Relaxed structures: amorphous Ge29Sb17Si13Se41

A learned potential made each cell by melting and quenching, and set its density. DFT then relaxed only the atoms.

A cell of the glass (Ge23Sb14Se33Si10), relaxed in r2SCAN-D3:
80
Lattice="13.2476 0 0 0 13.2476 0 0 0 13.2476" pbc="T T T"
Ge 3.468 3.821 0.126
Si 9.469 12.273 0.066
Sb 1.536 10.62 0.429
Sb 6.905 6.896 0.638
Sb 2.896 8.066 0.602
Se 10.997 8.018 0.817
Ge 3.68 12.178 0.892
Se 8.1 0.552 0.978
Si 8.793 8.664 1.133
Si 10.977 5.828 1.38
Se 11.215 11.734 1.417
Ge 5.308 10.623 1.782
Se 11.758 2.063 2.01
Ge 4.9 2.134 2.263
Se 3.957 4.346 2.428
Se 9.128 4.981 2.394
Se 3.225 0.494 2.639
Se 12.807 5.58 2.828
Ge 4.129 8.789 2.855
Si 11.454 0.061 3.101
Ge 7.882 0.018 3.272
Sb 6.183 7.17 3.411
Si 6.888 11.106 3.519
Si 12.443 3.402 3.736
Sb 8.427 9.048 3.697
Se 6.669 2.027 3.842
Se 0.126 12.484 3.961
Se 1.363 3.03 4.292
Se 2.554 9.479 4.512
Se 11.801 9.13 4.575
Ge 9.885 5.573 4.711
Se 9.816 13.237 4.671
Ge 12.117 6.768 5.137
Se 10.971 3.501 5.425
Se 5.709 10.888 5.435
Ge 1.742 7.426 5.475
Sb 3.118 12.302 5.964
Ge 0.338 12.617 6.392
Si 1.435 2.61 6.524
Sb 5.303 4.693 6.502
Sb 6.635 7.296 6.75
Se 3.465 1.622 6.772
Si 11.818 9.465 6.845
Sb 8.405 5.114 6.975
Ge 3.243 6.282 7.203
Se 7.046 0.47 7.338
Se 12.928 1.484 7.327
Ge 0.681 8.512 7.488
Se 11.7 11.626 7.475
Ge 6.383 11.385 7.948
Ge 1.799 4.467 8.003
Se 9.964 8.844 8.056
Se 3.834 11.346 8.229
Ge 10.331 6.492 8.375
Sb 13.101 6.301 8.755
Ge 5.512 3.622 9.042
Ge 3.672 7.585 9.286
Ge 6.918 1.483 9.447
Sb 6.247 8.145 9.471
Se 10.644 3.119 9.652
Ge 1.722 9.116 9.7
Ge 3.138 3.422 9.777
Se 0.79 13.036 10.399
Si 9 1.86 10.724
Se 9.574 6.61 10.681
Sb 6.243 5.57 10.793
Se 6.285 12.818 10.875
Se 0.262 7.596 10.965
Ge 2.41 1.414 11.076
Ge 2.221 11.215 11.115
Sb 3.4 5.586 11.345
Se 10.133 13.162 11.277
Si 10.154 4.526 11.384
Ge 4.061 12.933 11.755
Se 8.477 3.362 12.392
Se 8.595 10.242 12.681
Sb 5.4 9.073 12.821
Se 11.904 4.666 12.863
Se 1.519 2.449 13.032
Se 5.31 2.255 13.146

A cell of the glass (Ge24Sb14Se34Si11), relaxed in r2SCAN-D3:
83
Lattice="13.4017 0 0 0 13.4017 0 0 0 13.4017" pbc="T T T"
Ge 6.469 2.35 0.146
Se 0.335 8.499 0.063
Se 10.795 5.319 0.204
Se 1.625 11.754 0.225
Ge 2.763 7.415 0.364
Se 4.435 4.035 0.657
Sb 9.496 1.244 0.859
Sb 5.388 11.713 0.918
Se 8.882 9.411 0.995
Si 1.291 9.972 1.646
Se 7.472 5.802 1.923
Ge 6.652 8.345 2.124
Ge 11.932 12.103 2.111
Si 9.814 5.553 2.234
Ge 7.453 2.102 2.395
Se 3.099 8.926 2.414
Ge 3.29 2.883 2.558
Sb 2.453 0.345 2.772
Sb 6.881 12.902 3.033
Se 1.63 4.493 3.127
Se 10.734 7.328 3.295
Se 13.314 10.499 3.33
Se 10.276 3.816 3.604
Se 9.992 11.587 3.577
Se 12.292 0.94 3.678
Ge 4.683 0.33 4.243
Se 4.922 2.778 4.279
Se 7.207 9.092 4.376
Ge 1.054 1.133 4.908
Ge 11.079 5.644 4.997
Si 10.88 13.051 5.006
Ge 3.585 6.546 5.145
Ge 1.169 3.687 5.339
Se 7.26 5.311 5.272
Se 1.216 7.397 5.749
Se 9.246 0.889 6.022
Si 6.897 7.469 5.967
Sb 2.664 10.898 5.963
Ge 13.104 5.44 6.484
Si 9.178 5.662 6.49
Si 4.395 12.817 6.485
Se 3.297 4.451 6.587
Se 12.008 11.928 6.626
Ge 0.879 12.75 6.672
Se 6.484 11.961 7.022
Sb 11.084 2.347 7.081
Se 4.913 7.639 7.055
Se 8.642 7.655 7.494
Ge 3.68 1.447 7.703
Se 9.507 4.076 8.151
Ge 1.439 7.502 8.194
Se 5.98 2.083 8.269
Ge 12.323 7.491 8.455
Si 2.483 5.302 8.644
Sb 2.939 9.69 8.58
Si 6.566 13.384 8.862
Ge 0.909 13.078 9.126
Se 1.039 3.561 9.157
Sb 11.76 0.695 9.513
Se 11.967 9.729 9.498
Ge 0.723 10.658 9.698
Si 3.115 0.35 9.797
Se 8.725 13.327 9.762
Se 4.105 5.254 10.285
Sb 5.037 12.096 10.483
Se 11.922 6.238 10.559
Si 13.173 4.403 10.879
Se 7.393 9.617 11.041
Si 11.817 2.547 11.362
Sb 7.479 3.788 11.486
Se 3.631 8.854 11.912
Ge 3.075 3.791 11.964
Ge 1.584 10.011 11.953
Sb 11.645 12.348 11.97
Sb 2.803 1.186 12.21
Sb 9.137 7.974 12.17
Ge 9 12.989 12.205
Ge 5.34 0.337 12.595
Ge 9.839 3.279 12.595
Se 1.05 4.799 12.743
Sb 6.88 6.268 12.78
Se 12.785 1.127 12.908
Ge 7.605 11.028 12.955

A cell of the glass (Ge24Sb14Se34Si11), relaxed in r2SCAN-D3:
83
Lattice="13.4017 0 0 0 13.4017 0 0 0 13.4017" pbc="T T T"
Ge 9.926 10.429 0.007
Si 7.947 3.672 0.091
Se 1.185 2.223 0.33
Ge 3.537 5.368 0.463
Se 6.655 1.809 0.561
Se 12.929 5.435 0.576
Se 8.569 12.327 0.608
Se 9.985 2.883 0.756
Si 4.355 9.573 0.869
Se 3.153 11.498 1.035
Se 7.281 5.558 1.115
Si 1.483 4.33 1.199
Se 6.561 9.763 1.43
Se 13.144 9.132 1.949
Si 10.836 9.443 2.124
Si 12.542 6.935 2.218
Ge 5.242 4.764 2.258
Se 10.285 7.19 2.408
Ge 4.768 2.304 2.575
Se 3.704 8.161 2.613
Si 5.629 9.125 3.417
Si 1.188 4.105 3.489
Sb 3.062 11.983 3.604
Se 13.043 2.438 3.745
Se 12.247 12.439 3.849
Se 6.458 1.755 4.242
Se 0.172 6.165 4.189
Sb 8.271 3.639 4.318
Ge 10.811 10.618 4.316
Se 7.132 7.84 4.512
Se 3.057 3.962 4.654
Se 5.231 11.008 4.681
Sb 5.97 5.491 4.804
Ge 11.336 4.874 5.017
Sb 1.534 10.105 5.263
Se 8.834 11.425 5.438
Sb 12.191 8.776 5.801
Ge 0.182 2.008 6.061
Ge 2.731 1.405 6.169
Se 10.042 6.811 6.208
Sb 12.455 13.009 6.429
Sb 3.336 8.218 6.55
Ge 1.703 12.366 6.637
Ge 8.674 2.477 6.766
Se 12.509 4.094 7.135
Ge 9.114 13.228 7.142
Ge 6.311 2.211 7.654
Se 6.736 13.179 7.805
Sb 6.977 9.33 7.947
Ge 10.289 3.697 8.202
Sb 1.125 7.405 8.212
Sb 11.466 10.121 8.226
Se 3.117 2.096 8.516
Ge 9.702 6.215 8.535
Se 4.466 9.459 8.525
Se 7.2 6.708 8.685
Ge 1.454 11.653 8.947
Si 0.345 9.596 9.397
Se 13.276 0.086 9.458
Ge 9.597 12.28 9.625
Ge 10.497 8.185 9.929
Si 1.909 0.99 10.102
Ge 7.073 2.297 10.111
Se 4.328 5.042 10.07
Se 10.992 2.581 10.159
Sb 7.331 10.947 10.359
Ge 2.187 6.291 10.478
Se 0.572 4.472 10.579
Ge 9.164 1.086 10.666
Se 2.973 12.416 10.659
Se 7.956 4.377 11.249
Ge 6.342 6.468 11.197
Si 1.816 2.843 11.597
Se 12.054 7.543 11.597
Sb 11.598 11.436 11.602
Sb 8.564 8.759 11.729
Sb 5.198 1.52 11.849
Ge 0.198 9.435 11.845
Si 3.916 3.79 11.994
Se 4.237 8.84 12.147
Ge 2.296 7.407 12.767
Se 12.125 0.089 13.018
Ge 9.832 0.746 13.024

A cell of the glass (Ge24Sb14Se34Si11), relaxed in r2SCAN-D3:
83
Lattice="13.4017 0 0 0 13.4017 0 0 0 13.4017" pbc="T T T"
Si 11.664 0.799 0.328
Se 4.238 11.55 0.326
Ge 9.392 3.66 0.506
Ge 1.82 7.468 0.671
Ge 9.968 10.952 0.907
Ge 11.397 7.406 1.058
Si 6.133 10.591 1.213
Se 12.001 12.163 1.357
Sb 7.874 12.51 1.423
Sb 4.33 0.452 1.541
Se 4.711 6.583 1.592
Se 11.171 2.558 1.716
Se 1.327 3.312 1.967
Sb 7.222 3.513 2.058
Se 10.026 9.005 2.257
Ge 1.141 5.713 2.36
Sb 7.363 6.373 2.398
Se 2.133 9.12 2.481
Se 2.33 0.119 3.134
Si 4.13 8.267 3.102
Sb 11.969 5.845 3.171
Se 5.804 9.821 3.382
Se 4.066 3.456 4.046
Si 8.288 2.698 4.354
Ge 2.688 5.422 4.355
Se 9.672 0.837 4.479
Si 2.536 1.836 4.719
Sb 12.293 8.23 4.664
Se 4.053 7.23 5.131
Sb 0.086 2.739 5.26
Sb 7.542 6.188 5.331
Ge 9.689 10.834 5.323
Se 9.415 4.363 5.419
Se 6.54 1.876 5.607
Sb 9.643 8.187 5.913
Si 8.177 0.381 6.201
Ge 1.383 4.824 6.306
Sb 13.373 12.363 6.341
Se 7.567 11.605 6.361
Se 3.432 0.728 6.499
Ge 0.053 6.854 6.629
Se 4.003 10.656 7.055
Ge 11.266 11.008 7.381
Ge 1.772 10.951 7.723
Sb 13.054 1.43 7.772
Se 11.791 5.661 7.822
Se 4.753 4.827 8.121
Ge 0.897 8.641 8.144
Se 9.018 1.035 8.212
Ge 2.238 1.692 8.335
Se 6.273 8.155 8.353
Sb 2.303 4.34 8.766
Sb 10.26 7.513 8.761
Ge 9.798 12.284 8.934
Ge 12.118 9.402 9.157
Si 4.825 6.765 9.304
Ge 4.64 9.942 9.325
Se 5.54 13.386 9.44
Se 2.746 7.955 9.703
Ge 3.189 0.207 10.107
Se 1.951 11.558 10.105
Se 10.568 3.772 10.172
Se 11.47 13.16 10.404
Sb 8.027 10.933 10.571
Se 7.016 3.087 11.127
Ge 10.972 5.93 11.129
Ge 0.042 6.611 11.068
Si 6.166 0.975 11.428
Se 5.265 6.209 11.459
Ge 12.464 10.581 11.454
Si 9.216 2.801 11.677
Ge 9.979 0.598 12.045
Se 10.056 9.919 12.046
Se 3.088 3.452 12.104
Si 7.846 12.908 12.269
Ge 3.867 1.176 12.355
Se 0.337 1.007 12.674
Ge 4.51 8.154 12.771
Se 13.115 4.932 12.863
Ge 13.129 8.348 12.914
Si 1.079 3.13 13.141
Se 9.596 6.054 13.193
Se 6.896 9.035 13.191

A cell of the glass (Ge24Sb14Se33Si10), relaxed in r2SCAN-D3:
81
Lattice="13.2963 0 0 0 13.2963 0 0 0 13.2963" pbc="T T T"
Se 4.147 4.609 0.073
Se 0.628 5.367 0.128
Se 6.861 7.645 0.421
Si 10.414 4.247 0.451
Se 8.124 4.047 0.652
Se 10.581 6.481 0.986
Ge 12.905 11.316 1.222
Si 8.34 6.193 1.401
Ge 2.159 8.242 1.421
Si 2.37 4.894 1.53
Se 3.917 9.797 1.491
Se 11.443 2.8 1.868
Sb 5.71 12.853 1.997
Sb 10.319 11.861 2.176
Se 2.182 2.89 2.542
Se 1.259 12.549 2.543
Ge 7.402 9.124 2.644
Se 0.05 9.252 2.578
Se 9.831 9.431 2.871
Se 2.814 6.585 3.009
Sb 6.439 1.988 3.224
Se 7.665 6.726 3.488
Sb 10.074 3.724 3.91
Si 0.888 10.939 4.105
Sb 12.544 5.149 4.453
Ge 4.592 11.57 4.821
Ge 8.086 0.484 5
Sb 0.817 2.774 4.961
Ge 4.618 1.88 5.215
Se 2.597 9.907 5.176
Se 12.667 12.202 5.231
Se 10.245 1.596 5.315
Se 3.069 0.111 5.377
Sb 3.25 4.186 5.504
Ge 10.056 7.142 6.294
Se 12.174 5.848 6.94
Sb 6.467 1.475 7.048
Se 8.809 4.898 7.041
Sb 9.433 10.689 7.006
Se 5.573 10.805 7.148
Ge 11.986 11.538 7.471
Se 2.141 7.478 7.873
Sb 12.897 2.379 7.992
Se 5.987 7.231 7.955
Ge 2.383 10.249 7.994
Ge 3.624 4.255 8.124
Se 13.229 9.743 8.24
Se 9.779 8.475 8.337
Ge 10.776 4.059 8.574
Si 7.169 5.336 8.612
Ge 6.16 12.589 8.57
Ge 5.786 3.362 8.742
Si 3.966 6.53 8.895
Se 9.096 2.126 9.147
Ge 12.276 0.055 9.219
Ge 8.452 11.863 9.19
Se 2.598 13.134 9.237
Sb 1.643 3.616 9.693
Sb 0.677 6.334 9.868
Si 10.006 0.264 10.078
Ge 10.892 5.811 10.472
Ge 4.724 13.183 10.554
Se 8.036 5.693 10.717
Se 3.907 9.913 10.816
Ge 7.923 10.087 10.884
Ge 0.841 12.956 10.906
Sb 5.77 2.306 11.116
Ge 4.135 7.471 11.203
Ge 6.778 7.763 11.255
Se 11.299 3.723 11.731
Se 0.036 8.895 11.757
Ge 3.28 2.937 11.871
Se 10.097 9.78 11.902
Se 10.184 0.364 12.372
Ge 1.762 7.286 12.369
Si 0.84 10.927 12.41
Se 7.086 11.419 12.784
Si 3.157 10.808 12.866
Sb 1.681 1.15 13.045
Si 9.37 11.612 13.075
Ge 4.017 13.052 13.074

A cell of the glass (Ge24Sb14Se34Si11), relaxed in r2SCAN-D3:
83
Lattice="13.4017 0 0 0 13.4017 0 0 0 13.4017" pbc="T T T"
Sb 11.185 1.709 0.052
Sb 9.669 7.921 0.309
Ge 4.451 4.363 0.396
Ge 7.036 7.572 0.704
Se 1.974 9.76 1.298
Ge 7.975 3.514 1.445
Se 9.626 0.359 1.523
Ge 6.394 5.372 1.618
Se 4.007 12.6 1.576
Ge 6.583 12.727 1.706
Se 11.79 3.606 1.755
Sb 5.99 9.714 1.915
Ge 6.291 1.798 2.085
Sb 12.934 6.747 2.057
Sb 3.652 7.91 2.056
Se 12.012 10.583 2.178
Sb 3.752 2.777 2.409
Si 0.302 9.14 2.676
Se 10.444 7.157 2.9
Ge 9.83 3.478 3.125
Se 12.966 0.711 3.274
Ge 4.921 4.877 3.656
Ge 10.648 1.228 3.836
Sb 0.811 4.85 3.831
Si 12.388 12.035 3.904
Se 7.159 1.633 4.344
Se 6.875 6.954 4.614
Se 10.103 12.236 4.629
Ge 10.189 5.394 4.682
Ge 6.292 9.262 4.689
Ge 3.019 5.786 5.035
Si 0.603 9.139 4.99
Ge 6.042 3.444 5.349
Se 4.086 9.949 5.344
Se 0.561 11.415 5.423
Ge 12.477 5.84 5.602
Ge 2.651 8.12 5.833
Se 12.135 8.252 5.909
Se 11.188 1.703 6.387
Se 4.191 2.324 6.399
Ge 8.489 6.341 6.363
Se 7.781 9.892 6.614
Si 10.226 13.159 6.824
Si 2.983 4.2 6.917
Se 7.531 4.16 7.093
Se 0.947 3.213 7.228
Se 8.059 0.255 7.359
Ge 13.221 5.259 7.864
Si 7.356 11.605 8.074
Sb 11.374 11.251 8.228
Ge 2.433 8.366 8.306
Se 11.054 4.581 8.746
Se 1.935 10.695 8.666
Se 3.812 5.216 8.801
Se 5.319 12.338 8.811
Ge 5.752 3.691 9.161
Sb 8.296 7.551 9.227
Se 4.684 8.538 9.179
Si 3.995 10.665 9.656
Ge 9.099 11.129 9.697
Se 2.705 0.845 9.784
Se 12.224 8.182 9.778
Se 12.476 1.615 9.857
Sb 1.087 6.726 9.977
Ge 10.553 6.457 10.135
Si 11.708 12.886 10.216
Sb 7.09 5.481 10.811
Si 0.806 0.775 11.053
Se 9.609 13.029 11.077
Se 8.384 9.395 11.208
Se 13.335 12.155 11.666
Si 3.538 1.243 11.893
Se 3.684 10.725 11.92
Se 5.158 2.879 11.97
Ge 5.657 7.346 11.981
Sb 0.068 8.533 12.182
Sb 9.089 3.527 12.398
Ge 10.621 5.759 12.513
Se 6.76 12.766 12.643
Si 4.523 12.696 12.791
Se 1.569 1.858 12.925
Ge 13.153 5.869 12.91
Sb 3.22 6.556 12.921
